Relaxed structures from a DFT study of these cases:
- RuO4 adsorbed on a disordered RuO2 layer on Ru(0001), with 3.8 OH per nm² (a model of ruthenium's native oxide)
- the reaction O-H* + RuO4 → O-RuO3(OH)* on a disordered RuO2 layer on Ru(0001), with 3.8 OH per nm² (a model of ruthenium's native oxide)
- the reaction RuO4 → RuO3* + O* on a disordered RuO2 layer on Ru(0001), with 3.8 OH per nm² (a model of ruthenium's native oxide)
- the reaction O-H* + RuO4 → O* and (RuO4·H)* on a disordered RuO2 layer on Ru(0001), with 3.8 OH per nm² (a model of ruthenium's native oxide)

They can include metastable forms and reference structures, such as a clean host or a free molecule. Learned potentials proposed many of the starting structures, and made any amorphous part.

A slab (H6O35Ru91, net moment 1.8 μB), relaxed in r2SCAN+rVV10 with the first 25 atoms held:
132
Lattice="13.485 0 0 -6.7425 11.6784 0 0 0 27.5" pbc="T T F"
Ru 1.348 0.779 6
Ru 4.045 0.779 6
Ru 6.742 0.779 6
Ru 9.439 0.779 6
Ru 12.136 0.779 6
Ru 0 3.114 6
Ru 2.697 3.114 6
Ru 5.394 3.114 6
Ru 8.091 3.114 6
Ru 10.788 3.114 6
Ru -1.349 5.45 6
Ru 1.348 5.45 6
Ru 4.045 5.45 6
Ru 6.742 5.45 6
Ru 9.439 5.45 6
Ru -2.697 7.786 6
Ru 0 7.786 6
Ru 2.697 7.786 6
Ru 5.394 7.786 6
Ru 8.091 7.786 6
Ru -4.046 10.121 6
Ru -1.349 10.121 6
Ru 1.348 10.121 6
Ru 4.045 10.121 6
Ru 6.742 10.121 6
Ru 8.089 1.523 8.043
Ru 5.386 1.552 8.033
Ru 1.351 3.888 8.043
Ru 6.736 3.888 8.007
Ru 9.432 3.892 8.021
Ru -2.675 6.229 8.023
Ru -0.022 6.24 8.04
Ru 2.72 6.235 8.04
Ru 5.402 6.239 8.048
Ru 8.098 6.253 8.035
Ru -1.35 8.567 8.05
Ru 1.353 8.563 8.038
Ru 6.748 8.558 8.029
Ru -5.372 10.922 8.042
Ru -2.703 10.902 8.05
Ru 0.008 1.545 8.079
Ru 10.788 1.538 8.068
Ru 2.686 1.572 8.1
Ru -1.354 3.895 8.059
Ru 4.032 3.893 8.052
Ru -4.043 8.556 8.053
Ru 4.08 8.594 8.076
Ru -0.006 10.882 8.059
Ru 2.716 10.875 8.08
Ru 5.389 10.922 8.08
Ru 8.132 3.038 10.028
Ru 6.78 5.432 10.042
Ru 9.45 5.437 10.036
Ru 1.332 5.524 10.031
Ru 6.71 0.717 10.114
Ru 5.52 3.055 10.097
Ru 10.737 3.091 10.061
Ru -0.032 3.185 10.088
Ru 4.089 5.478 10.119
Ru -2.702 7.733 10.097
Ru -0.026 7.793 10.111
Ru 2.769 7.784 10.091
Ru 1.253 10.019 10.139
Ru -3.987 10.075 10.119
Ru 6.819 10.254 10.061
Ru 1.329 0.838 10.222
Ru 12.178 0.815 10.201
Ru 4.06 0.898 10.187
Ru 9.423 0.852 10.193
Ru 2.575 3.162 10.218
Ru -1.312 5.436 10.199
Ru 5.42 7.716 10.178
Ru 8.158 7.784 10.158
Ru -1.298 10.115 10.162
Ru 4.243 10.078 10.291
O 2.588 10.747 11.406
O 8.927 2.239 11.7
O -0.7 4.221 11.802
O -2.794 9.831 11.834
O 9.469 5.039 11.938
O 6.036 2.987 11.989
O 6.813 5.2 11.969
O 1.086 6.078 11.983
O 6.704 0.5 12.081
O 4.057 1.403 12.085
O 2.927 7.926 12.078
O 1.353 1.039 12.249
O 2.222 3.473 12.186
O 4.031 5.389 12.22
O 5.601 7.526 12.155
O 8.364 7.606 12.236
O 5.092 10.044 12.226
O 11.946 1.186 12.259
Ru 4.138 3.384 12.298
Ru 6.817 8.989 12.253
Ru 6.552 11.424 12.376
Ru -3.852 11.559 12.373
Ru -2.224 5.438 12.749
Ru -0.376 7.481 12.694
Ru -3.087 7.971 12.664
Ru 1.65 9.337 12.66
Ru -0.834 10.386 12.774
O -5.361 10.305 12.887
Ru 7.435 2.138 12.976
Ru 0.784 4.535 13.164
Ru 8.139 5.77 13.213
Ru 2.554 6.423 13.241
Ru 5.645 5.964 13.33
O -1.532 8.67 13.63
O 10.959 3.764 13.729
O -0.608 5.83 13.807
O -3.505 6.433 13.834
O 1.214 7.812 13.833
O 0.712 10.464 13.829
O -2.406 11.292 13.888
Ru 12.048 2.062 13.98
O 0.111 2.986 14.036
O 8.038 3.854 13.965
O 5.081 4.194 14.217
Ru 9.517 2.643 14.341
O 12.987 0.275 14.399
O 4.174 6.844 14.446
H 5.86 3.721 14.545
O 7.006 6.558 14.539
H -2.677 10.614 14.523
H 8.095 0.286 14.566
O 2.136 4.938 14.638
O 8.046 1.263 14.66
H 5.617 11.396 14.878
O 10.844 1.673 15.319
H 4.075 6.327 15.257
H 1.641 5.313 15.38

A slab (H6O39Ru92, net moment 0.9 μB), relaxed in r2SCAN+rVV10 with the first 25 atoms held:
137
Lattice="13.485 0 0 -6.7425 11.6784 0 0 0 27.5" pbc="T T F"
Ru 1.348 0.779 6
Ru 4.045 0.779 6
Ru 6.742 0.779 6
Ru 9.44 0.779 6
Ru 12.136 0.779 6
Ru 0 3.114 6
Ru 2.697 3.114 6
Ru 5.394 3.114 6
Ru 8.091 3.114 6
Ru 10.788 3.114 6
Ru -1.348 5.45 6
Ru 1.348 5.45 6
Ru 4.045 5.45 6
Ru 6.742 5.45 6
Ru 9.44 5.45 6
Ru -2.697 7.786 6
Ru 0 7.786 6
Ru 2.697 7.786 6
Ru 5.394 7.786 6
Ru 8.091 7.786 6
Ru -4.045 10.121 6
Ru -1.348 10.121 6
Ru 1.348 10.121 6
Ru 4.045 10.121 6
Ru 6.742 10.121 6
Ru 8.092 1.534 8.05
Ru 5.395 1.565 8.045
Ru 1.335 3.888 8.019
Ru 6.737 3.888 8.033
Ru 9.424 3.894 8.028
Ru -2.679 6.237 8.031
Ru -0.026 6.241 8.029
Ru 2.729 6.23 8.043
Ru 8.089 6.251 8.041
Ru 1.355 8.563 8.027
Ru 6.742 8.558 8.028
Ru -5.382 10.901 8.038
Ru -2.692 10.911 8.046
Ru -0.001 1.544 8.071
Ru 10.795 1.537 8.065
Ru 2.687 1.576 8.054
Ru -1.363 3.896 8.053
Ru 4.037 3.881 8.067
Ru 5.396 6.219 8.057
Ru -4.044 8.558 8.074
Ru -1.359 8.568 8.056
Ru 4.077 8.588 8.075
Ru 0.001 10.889 8.055
Ru 2.713 10.881 8.078
Ru 5.394 10.921 8.094
Ru 9.454 5.442 10.036
Ru 1.337 5.51 10.013
Ru 6.729 0.733 10.105
Ru 1.356 0.777 10.114
Ru 4.038 0.846 10.102
Ru 8.134 3.041 10.066
Ru 5.525 3.058 10.146
Ru 10.731 3.085 10.054
Ru -0.053 3.192 10.071
Ru 6.775 5.421 10.071
Ru -2.685 7.745 10.149
Ru -0.01 7.798 10.102
Ru 2.77 7.77 10.094
Ru 1.264 10.021 10.127
Ru -3.958 10.119 10.115
Ru -1.293 10.143 10.119
Ru 6.811 10.217 10.092
Ru 12.183 0.833 10.221
Ru 9.44 0.865 10.172
Ru 2.53 3.138 10.166
Ru -1.305 5.428 10.171
Ru 4.083 5.422 10.155
Ru 5.398 7.686 10.165
Ru 8.138 7.772 10.157
Ru 4.218 10.06 10.287
O 2.585 10.765 11.41
O 9.081 2.275 11.745
O -0.673 4.233 11.797
O 9.503 5.06 11.937
O 6.806 5.177 12.031
O 1.154 6.041 11.962
O -3.152 10.016 11.978
O 6.658 0.543 12.077
O 1.207 0.837 12.117
O 3.944 1.195 12.055
O 5.883 2.996 12.091
O 2.07 3.376 12.119
O 5.533 7.442 12.12
O 2.969 7.857 12.054
O 8.308 7.631 12.218
O 4.936 9.933 12.241
O 11.868 1.174 12.255
Ru 3.963 3.189 12.276
O 4.066 5.221 12.338
Ru 6.706 8.927 12.271
Ru 6.357 11.336 12.411
Ru -0.304 7.486 12.616
Ru 1.705 9.284 12.618
Ru -2.2 5.51 12.721
Ru -3.206 8.113 12.673
Ru -0.818 10.5 12.796
Ru -4.04 11.56 12.813
Ru 7.36 2.113 13.005
O -5.636 10.24 13.078
H 9.015 0.298 13.24
Ru 0.786 4.548 13.163
Ru 8.165 5.804 13.212
Ru 2.59 6.379 13.248
Ru 5.681 5.955 13.406
O -1.532 8.689 13.441
O 11.099 3.925 13.809
O -0.574 5.899 13.77
O -3.467 6.519 13.787
O 1.253 7.765 13.784
O 0.695 10.338 13.763
O 8.647 0.875 13.931
Ru 9.61 2.64 13.894
O 8.153 3.887 13.854
Ru 12.087 2.133 13.972
O -2.181 11.274 13.986
O 0.157 3.01 14.061
O 3.769 2.881 14.224
O 12.881 0.317 14.411
O 2.548 0.726 14.433
O 4.198 6.906 14.43
O 7.149 6.731 14.476
O 6.15 1.995 14.595
O 2.105 4.991 14.686
H 6.069 2.979 14.79
H 4.711 4.204 14.762
O 5.613 4.589 14.793
Ru 4.314 1.241 14.925
H 5.547 11.494 14.988
O 10.743 1.909 15.211
H 4.138 6.556 15.329
H 1.58 5.423 15.377
O 4.367 1.067 16.573

A slab (H6O35Ru91, net moment 2.8 μB), relaxed in r2SCAN+rVV10 with the first 25 atoms held:
132
Lattice="13.485 0 0 -6.7425 11.6784 0 0 0 27.5" pbc="T T F"
Ru 1.348 0.779 6
Ru 4.045 0.779 6
Ru 6.742 0.779 6
Ru 9.44 0.779 6
Ru 12.136 0.779 6
Ru 0 3.114 6
Ru 2.697 3.114 6
Ru 5.394 3.114 6
Ru 8.091 3.114 6
Ru 10.788 3.114 6
Ru -1.348 5.45 6
Ru 1.348 5.45 6
Ru 4.045 5.45 6
Ru 6.742 5.45 6
Ru 9.44 5.45 6
Ru -2.697 7.786 6
Ru 0 7.786 6
Ru 2.697 7.786 6
Ru 5.394 7.786 6
Ru 8.091 7.786 6
Ru -4.045 10.121 6
Ru -1.348 10.121 6
Ru 1.348 10.121 6
Ru 4.045 10.121 6
Ru 6.742 10.121 6
Ru 5.386 1.562 8.029
Ru 1.338 3.897 8.026
Ru 4.034 3.902 8.041
Ru 9.432 3.88 8.016
Ru -2.679 6.224 8.023
Ru -0.019 6.245 8.034
Ru -4.043 8.544 8.04
Ru 1.354 8.566 8.036
Ru 6.743 8.558 8.017
Ru -5.372 10.917 8.038
Ru -2.7 10.888 8.037
Ru 0.004 1.537 8.07
Ru 8.099 1.549 8.066
Ru 10.782 1.544 8.075
Ru 2.665 1.566 8.073
Ru -1.359 3.895 8.06
Ru 6.745 3.881 8.061
Ru 2.73 6.236 8.052
Ru 5.411 6.207 8.072
Ru 8.074 6.237 8.054
Ru -1.345 8.57 8.05
Ru 4.071 8.59 8.065
Ru 0 10.893 8.058
Ru 2.715 10.889 8.103
Ru 5.394 10.913 8.069
Ru 9.439 5.422 10.035
Ru 1.346 5.525 10.027
Ru 6.685 0.755 10.11
Ru 4.035 0.869 10.093
Ru 5.384 3.09 10.105
Ru 8.095 3.059 10.115
Ru 10.741 3.092 10.06
Ru -0.031 3.188 10.078
Ru 2.603 3.169 10.142
Ru 6.774 5.357 10.147
Ru -2.687 7.737 10.087
Ru 5.43 7.696 10.137
Ru -0.015 7.797 10.114
Ru 2.777 7.793 10.1
Ru 8.166 7.781 10.126
Ru 1.252 10.028 10.145
Ru -3.989 10.063 10.102
Ru 6.829 10.249 10.062
Ru 1.306 0.832 10.224
Ru 12.164 0.81 10.187
Ru 9.432 0.852 10.202
Ru -1.301 5.439 10.17
Ru 4.102 5.454 10.156
Ru -1.299 10.129 10.157
Ru 4.255 10.048 10.282
O 2.611 10.769 11.384
O -0.586 4.276 11.775
O -2.711 9.895 11.818
O 6.577 0.578 12.035
O 3.987 1.303 11.966
O 8.871 2.204 11.954
O 9.498 5.134 11.954
O 1.199 6.085 11.996
O 5.708 7.384 12.038
O 2.242 3.475 12.11
O 8.46 7.66 12.126
O 2.994 7.969 12.079
O 11.891 1.094 12.212
Ru 6.833 8.926 12.244
O 5.085 9.946 12.242
O 1.293 1.017 12.259
Ru 4.113 3.263 12.348
O 6.893 4.789 12.288
Ru -3.917 11.505 12.343
O 4.159 5.285 12.4
Ru 6.522 11.352 12.377
Ru 6.848 2.473 12.469
Ru -2.992 8.05 12.628
Ru -2.153 5.514 12.712
Ru -0.268 7.497 12.673
Ru 1.688 9.38 12.665
Ru -0.803 10.45 12.786
O -5.395 10.258 12.921
Ru 0.863 4.559 13.16
Ru 2.663 6.449 13.249
O 10.988 3.681 13.286
Ru 8.249 5.874 13.266
Ru 5.788 5.985 13.472
O 5.322 2.709 13.551
O -1.425 8.71 13.583
Ru 12.061 2.104 13.813
Ru 9.313 2.802 13.784
O -0.541 5.838 13.785
O -3.389 6.554 13.818
O 1.303 7.837 13.82
O 0.767 10.57 13.793
O -2.451 11.268 13.864
H 4.545 0.485 14.139
H 7.763 0.77 14.12
O 0.124 3.02 14.053
O 7.662 1.74 14.227
O 8.485 4.317 14.337
O 7.132 7.046 14.329
O 12.903 0.298 14.38
O 4.272 6.986 14.433
H 4.41 7.943 14.392
O 2.294 4.907 14.596
H 0.253 0.443 14.846
O 10.567 1.953 14.898
O 5.725 4.738 14.904
H 1.901 5.25 15.409
H 5.255 5.158 15.64

A slab (H6O35Ru91, net moment 3.8 μB), relaxed in r2SCAN+rVV10 with the first 25 atoms held:
132
Lattice="13.485 0 0 -6.7425 11.6784 0 0 0 27.5" pbc="T T F"
Ru 1.348 0.779 6
Ru 4.045 0.779 6
Ru 6.742 0.779 6
Ru 9.44 0.779 6
Ru 12.136 0.779 6
Ru 0 3.114 6
Ru 2.697 3.114 6
Ru 5.394 3.114 6
Ru 8.091 3.114 6
Ru 10.788 3.114 6
Ru -1.348 5.45 6
Ru 1.348 5.45 6
Ru 4.045 5.45 6
Ru 6.742 5.45 6
Ru 9.44 5.45 6
Ru -2.697 7.786 6
Ru 0 7.786 6
Ru 2.697 7.786 6
Ru 5.394 7.786 6
Ru 8.091 7.786 6
Ru -4.045 10.121 6
Ru -1.348 10.121 6
Ru 1.348 10.121 6
Ru 4.045 10.121 6
Ru 6.742 10.121 6
Ru 5.385 1.56 8.032
Ru 1.338 3.899 8.026
Ru 4.035 3.902 8.042
Ru 9.432 3.879 8.013
Ru -2.68 6.225 8.022
Ru -0.018 6.244 8.035
Ru -4.043 8.545 8.036
Ru -1.345 8.57 8.049
Ru 1.353 8.567 8.036
Ru 6.743 8.559 8.016
Ru -5.375 10.917 8.037
Ru -2.701 10.889 8.039
Ru 0.005 1.539 8.067
Ru 8.098 1.547 8.067
Ru 10.783 1.544 8.073
Ru 2.669 1.565 8.074
Ru -1.36 3.895 8.058
Ru 6.744 3.881 8.062
Ru 2.73 6.236 8.054
Ru 5.411 6.208 8.074
Ru 8.073 6.236 8.053
Ru 4.072 8.59 8.066
Ru -0.001 10.894 8.058
Ru 2.714 10.888 8.103
Ru 5.393 10.914 8.069
Ru 9.439 5.419 10.034
Ru 1.345 5.527 10.03
Ru 6.684 0.755 10.114
Ru 4.037 0.87 10.11
Ru 5.378 3.089 10.107
Ru 8.095 3.058 10.114
Ru 10.741 3.092 10.057
Ru -0.031 3.188 10.076
Ru 2.606 3.171 10.137
Ru 6.775 5.36 10.146
Ru -2.689 7.738 10.08
Ru 5.429 7.696 10.143
Ru -0.016 7.797 10.115
Ru 2.776 7.794 10.1
Ru 8.167 7.781 10.122
Ru 1.251 10.029 10.146
Ru -3.998 10.066 10.102
Ru 6.826 10.255 10.065
Ru 1.31 0.83 10.211
Ru 12.168 0.811 10.184
Ru 9.433 0.85 10.202
Ru -1.303 5.441 10.169
Ru 4.103 5.455 10.16
Ru -1.299 10.124 10.157
Ru 4.257 10.05 10.285
O 2.611 10.768 11.385
O -0.589 4.277 11.77
O -2.726 9.877 11.797
O 6.578 0.577 12.038
O 4.003 1.299 11.989
O 8.883 2.187 11.953
O 9.512 5.116 11.952
O 1.189 6.096 11.998
O 5.697 7.388 12.041
O 2.243 3.465 12.104
O 8.463 7.657 12.118
O 2.989 7.963 12.072
O 1.301 1.004 12.248
O 11.894 1.108 12.206
Ru 6.824 8.923 12.244
O 5.081 9.954 12.236
O 6.888 4.806 12.279
Ru -3.914 11.498 12.338
Ru 4.114 3.253 12.356
O 4.159 5.282 12.402
Ru 6.522 11.357 12.383
Ru 6.857 2.472 12.46
Ru -2.989 8.034 12.619
Ru -2.145 5.508 12.713
Ru -0.27 7.498 12.683
Ru 1.693 9.378 12.667
Ru -0.809 10.455 12.794
O -5.4 10.257 12.917
Ru 0.864 4.554 13.151
Ru 8.254 5.871 13.25
O 11.002 3.682 13.312
Ru 2.669 6.452 13.251
Ru 5.793 5.99 13.48
O 5.359 2.782 13.551
O -1.436 8.716 13.594
Ru 12.068 2.097 13.818
Ru 9.318 2.792 13.777
O -0.534 5.836 13.791
O -3.389 6.547 13.817
O 1.306 7.837 13.823
O 0.762 10.566 13.795
O -2.448 11.285 13.866
O 0.122 3.019 14.029
H 7.726 0.783 14.136
O 7.651 1.756 14.23
O 8.435 4.295 14.337
O 7.141 7.06 14.31
O 12.903 0.296 14.39
O 4.283 6.989 14.42
H -2.699 10.617 14.522
O 2.278 4.913 14.596
H 5.488 11.43 14.819
O 10.547 1.923 14.89
H 6.382 4.181 15.028
O 5.67 4.838 14.99
H 4.229 6.588 15.3
H 1.851 5.229 15.404

A slab (H6O39Ru92, net moment 2.7 μB), relaxed in r2SCAN+rVV10 with the first 25 atoms held:
137
Lattice="13.485 0 0 -6.7425 11.6784 0 0 0 27.5" pbc="T T F"
Ru 1.348 0.779 6
Ru 4.045 0.779 6
Ru 6.742 0.779 6
Ru 9.44 0.779 6
Ru 12.136 0.779 6
Ru 0 3.114 6
Ru 2.697 3.114 6
Ru 5.394 3.114 6
Ru 8.091 3.114 6
Ru 10.788 3.114 6
Ru -1.348 5.45 6
Ru 1.348 5.45 6
Ru 4.045 5.45 6
Ru 6.742 5.45 6
Ru 9.44 5.45 6
Ru -2.697 7.786 6
Ru 0 7.786 6
Ru 2.697 7.786 6
Ru 5.394 7.786 6
Ru 8.091 7.786 6
Ru -4.045 10.121 6
Ru -1.348 10.121 6
Ru 1.348 10.121 6
Ru 4.045 10.121 6
Ru 6.742 10.121 6
Ru 1.347 3.893 8.017
Ru 9.43 3.88 8.015
Ru -2.68 6.243 8.042
Ru -0.011 6.24 8.025
Ru 6.754 8.529 8.016
Ru 1.362 8.572 8.043
Ru -5.38 10.921 7.998
Ru 5.356 10.915 8.032
Ru -0.009 1.549 8.059
Ru 8.089 1.542 8.064
Ru 2.676 1.558 8.053
Ru 5.378 1.556 8.056
Ru 10.768 1.551 8.061
Ru -1.363 3.903 8.054
Ru 4.043 3.897 8.056
Ru 6.746 3.881 8.056
Ru 2.742 6.237 8.05
Ru 5.415 6.216 8.086
Ru 8.079 6.233 8.056
Ru -4.032 8.566 8.075
Ru -1.341 8.563 8.065
Ru 4.082 8.579 8.068
Ru -2.706 10.898 8.076
Ru -0.004 10.889 8.054
Ru 2.702 10.878 8.105
Ru 9.461 5.423 10.034
Ru 1.365 5.51 10.013
Ru 6.763 10.252 9.953
Ru 6.685 0.733 10.125
Ru 3.992 0.802 10.142
Ru 12.104 0.814 10.129
Ru 8.084 3.037 10.104
Ru 5.396 3.069 10.128
Ru 10.741 3.103 10.053
Ru -0.027 3.218 10.065
Ru 2.62 3.153 10.12
Ru 6.782 5.342 10.149
Ru -1.328 5.459 10.145
Ru -2.647 7.746 10.148
Ru 0.025 7.786 10.124
Ru 2.811 7.771 10.117
Ru -1.359 10.086 10.147
Ru -4.144 10.172 10.114
Ru 9.436 0.846 10.187
Ru 1.281 0.869 10.172
Ru 4.126 5.428 10.177
Ru 5.481 7.695 10.174
Ru 8.219 7.742 10.159
Ru 1.248 10.024 10.183
Ru 4.258 10.033 10.259
O 2.676 10.741 11.381
O -0.474 4.17 11.808
O 8.938 2.141 11.942
O 9.651 5.09 11.931
O 6.707 0.436 12.045
O 1.346 5.95 11.987
O -2.227 9.967 11.974
O 3.817 0.959 12.119
O 1.121 1.262 12.052
O 2.334 3.372 12.102
O 5.832 7.41 12.116
O 3.172 7.815 12.085
O -4.997 10.406 12.107
Ru 6.745 11.445 12.142
O 11.967 1.074 12.172
O 7.015 4.74 12.238
O 8.559 7.636 12.165
Ru 6.993 8.942 12.231
O 5.265 10.036 12.162
Ru 4.149 2.956 12.363
O 4.301 5.077 12.381
Ru 6.912 2.326 12.472
Ru -0.054 7.382 12.649
Ru -1.995 5.446 12.699
Ru 1.937 9.227 12.667
Ru -2.803 8.073 12.778
Ru -0.408 10.31 12.824
Ru 0.985 4.433 13.162
Ru 2.835 6.277 13.244
Ru -3.444 11.033 13.243
O 11.092 3.63 13.325
Ru 8.388 5.793 13.251
Ru 5.938 5.873 13.459
O 5.405 2.549 13.561
O -1.105 8.579 13.663
Ru 12.158 2.063 13.782
Ru 9.417 2.699 13.764
O -0.386 5.757 13.779
O -3.237 6.487 13.834
O 1.521 7.68 13.826
O 1.162 10.448 13.876
O -3.568 9.36 14.025
O 0.213 2.954 14.108
H 7.864 0.689 14.175
O 7.759 1.662 14.235
O 7.023 9.309 14.197
O -1.64 11.33 14.188
O 8.534 4.195 14.31
O 12.903 0.12 14.399
O 4.418 6.813 14.436
H 5.344 11.275 14.433
O 2.1 0.033 14.537
O 7.287 6.776 14.455
O 2.423 4.762 14.592
O 10.656 1.823 14.854
O 5.756 4.613 14.88
H 6.522 4.023 14.965
H -1.655 10.824 15.013
H 4.368 6.37 15.296
Ru -5.906 10.608 15.305
H 2.013 5.093 15.402
O -5.495 10.172 16.856

A slab (H6O39Ru92, net moment 1.8 μB), relaxed in r2SCAN+rVV10 with the first 25 atoms held:
137
Lattice="13.485 0 0 -6.7425 11.6784 0 0 0 27.5" pbc="T T F"
Ru 1.348 0.779 6
Ru 4.045 0.779 6
Ru 6.742 0.779 6
Ru 9.439 0.779 6
Ru 12.136 0.779 6
Ru 0 3.114 6
Ru 2.697 3.114 6
Ru 5.394 3.114 6
Ru 8.091 3.114 6
Ru 10.788 3.114 6
Ru -1.349 5.45 6
Ru 1.348 5.45 6
Ru 4.045 5.45 6
Ru 6.742 5.45 6
Ru 9.439 5.45 6
Ru -2.697 7.786 6
Ru 0 7.786 6
Ru 2.697 7.786 6
Ru 5.394 7.786 6
Ru 8.091 7.786 6
Ru -4.046 10.121 6
Ru -1.349 10.121 6
Ru 1.348 10.121 6
Ru 4.045 10.121 6
Ru 6.742 10.121 6
Ru 5.399 1.556 8.036
Ru 1.341 3.893 8.021
Ru 6.744 3.886 8.032
Ru 9.428 3.889 8.028
Ru -2.677 6.238 8.025
Ru -0.017 6.246 8.031
Ru 2.733 6.234 8.044
Ru 8.089 6.25 8.036
Ru -4.035 8.55 8.032
Ru 1.359 8.57 8.035
Ru 6.745 8.559 8.019
Ru -5.374 10.909 8.047
Ru 0.003 1.545 8.061
Ru 8.096 1.533 8.065
Ru 10.789 1.546 8.069
Ru 2.688 1.573 8.066
Ru -1.356 3.898 8.05
Ru 4.043 3.886 8.069
Ru 5.403 6.219 8.052
Ru -1.346 8.582 8.077
Ru 4.077 8.586 8.069
Ru -2.701 10.893 8.051
Ru -0.023 10.882 8.067
Ru 2.707 10.888 8.093
Ru 5.385 10.926 8.07
Ru 9.457 5.446 10.027
Ru 1.341 5.517 10.013
Ru 6.728 0.725 10.127
Ru 4.065 0.857 10.112
Ru 8.142 3.05 10.075
Ru 5.529 3.053 10.126
Ru 10.753 3.108 10.057
Ru -0.035 3.201 10.065
Ru 6.788 5.419 10.076
Ru -2.683 7.776 10.125
Ru 0 7.796 10.11
Ru 2.795 7.769 10.112
Ru 8.176 7.794 10.138
Ru 1.243 10.031 10.14
Ru -4.052 10.11 10.098
Ru 6.794 10.256 10.066
Ru 1.339 0.806 10.157
Ru 12.181 0.827 10.208
Ru 9.437 0.881 10.203
Ru 2.562 3.149 10.155
Ru -1.302 5.439 10.16
Ru 4.104 5.43 10.151
Ru 5.422 7.689 10.15
Ru -1.348 10.093 10.244
Ru 4.231 10.051 10.258
O 2.637 10.774 11.338
O 8.946 2.272 11.844
O -0.634 4.239 11.784
O 9.545 5.107 11.94
O 4.103 1.194 12.032
O 6.877 5.175 12.029
O 1.192 6.035 11.971
O 6.764 0.513 12.125
O 5.907 3.001 12.068
O 2.094 3.413 12.089
O 5.601 7.435 12.077
O 3.084 7.779 12.089
O -2.399 10.134 12.068
O 1.215 0.967 12.174
O 11.869 1.175 12.245
O 8.432 7.705 12.17
Ru 6.748 8.947 12.23
O 4.981 9.949 12.219
Ru 3.987 3.184 12.306
O 4.126 5.195 12.342
Ru -3.985 11.498 12.339
Ru 6.408 11.37 12.377
Ru 1.86 9.198 12.541
Ru -2.155 5.541 12.721
Ru -0.215 7.485 12.675
Ru -2.95 8.178 12.678
Ru -0.503 10.364 12.805
O -5.524 10.274 12.874
Ru 7.28 2.135 13.106
Ru 0.817 4.529 13.152
Ru 8.23 5.885 13.174
Ru 2.652 6.31 13.27
Ru 5.739 5.985 13.423
O 11.088 3.863 13.648
O -1.327 8.659 13.64
O -0.534 5.878 13.797
O -3.403 6.602 13.765
O 1.381 7.746 13.804
O 1.171 10.384 13.763
Ru 12.105 2.117 13.943
O 8.149 3.952 13.927
H 8.612 0.169 13.971
Ru 9.591 2.658 13.951
O 0.174 2.991 14.039
O 3.607 2.6 14.083
O -3.549 11.632 14.18
O 8.442 1.067 14.347
O 12.919 0.306 14.396
O 7.14 6.886 14.378
O 6.037 2.048 14.534
O 4.223 6.825 14.489
O -1.111 11.238 14.622
O 2.147 4.901 14.671
O 5.573 4.668 14.782
Ru 4.447 1.156 14.862
H 6.369 4.13 14.906
H -0.243 11.522 14.959
H 5.58 11.468 14.954
O 10.791 1.945 15.221
H 4.182 6.286 15.295
H 1.651 5.308 15.397
O 4.107 1.262 16.489
